Relaxed crystal structures

Y3CBr3 (R-3), relaxed in r2SCAN+rVV10:
{"group": "R-3", "cell": {"a": 6.527, "c": 29.187}, "sites": [["Y", "18f", 0, 0.3525, 0.0467], ["C", "6c", 0, 0, 0.3333], ["Br", "18f", 0.0002, 0.674, 0.1116]]}

YBr (R-3m), relaxed in r2SCAN+rVV10:
{"group": "R-3m", "cell": {"a": 3.802, "c": 29.145}, "sites": [["Y", "6c", 0, 0, 0.1194], ["Br", "6c", 0, 0, 0.3879]]}

YBr (P21/m), relaxed in r2SCAN+rVV10:
{"group": "P2_1/m", "cell": {"a": 10.094, "b": 3.883, "c": 9.923, "beta": 116.97}, "sites": [["Y", "2e", 0.1333, 0.25, 0.1356], ["Y", "2e", 0.1391, 0.25, 0.7802], ["Y", "2e", 0.4115, 0.75, 0.0777], ["Br", "2e", 0.3619, 0.75, 0.3348], ["Br", "2e", 0.3409, 0.75, 0.742], ["Br", "2e", 0.9169, 0.75, 0.5945]]}

YBr (P4/nmm), relaxed in r2SCAN+rVV10:
{"group": "P4/nmm", "origin": 2, "cell": {"a": 3.746, "c": 8.103}, "sites": [["Y", "2c", 0.25, 0.25, 0.1485], ["Br", "2c", 0.25, 0.25, 0.6696]]}

YBr (C2/m), relaxed in r2SCAN+rVV10:
{"group": "C2/m", "cell": {"a": 13.776, "b": 3.882, "c": 10.393, "beta": 125.39}, "sites": [["Y", "4i", 0.1353, 0, 0.1949], ["Y", "4i", 0.1227, 0.5, 0.907], ["Br", "4i", 0.8896, 0.5, 0.6129], ["Br", "4i", 0.3203, 0.5, 0.2613]]}

Y3Br4 (P21/m), relaxed in r2SCAN+rVV10:
{"group": "P2_1/m", "cell": {"a": 10.753, "b": 3.871, "c": 12.685, "beta": 127.12}, "sites": [["Y", "2e", 0.2706, 0.25, 0.9933], ["Y", "2e", 0.8856, 0.25, 0.8492], ["Y", "2e", 0.0151, 0.75, 0.6746], ["Br", "2e", 0.3465, 0.75, 0.8726], ["Br", "2e", 0.7238, 0.75, 0.636], ["Br", "2e", 0.4203, 0.75, 0.2059], ["Br", "2e", 0.8316, 0.25, 0.458]]}
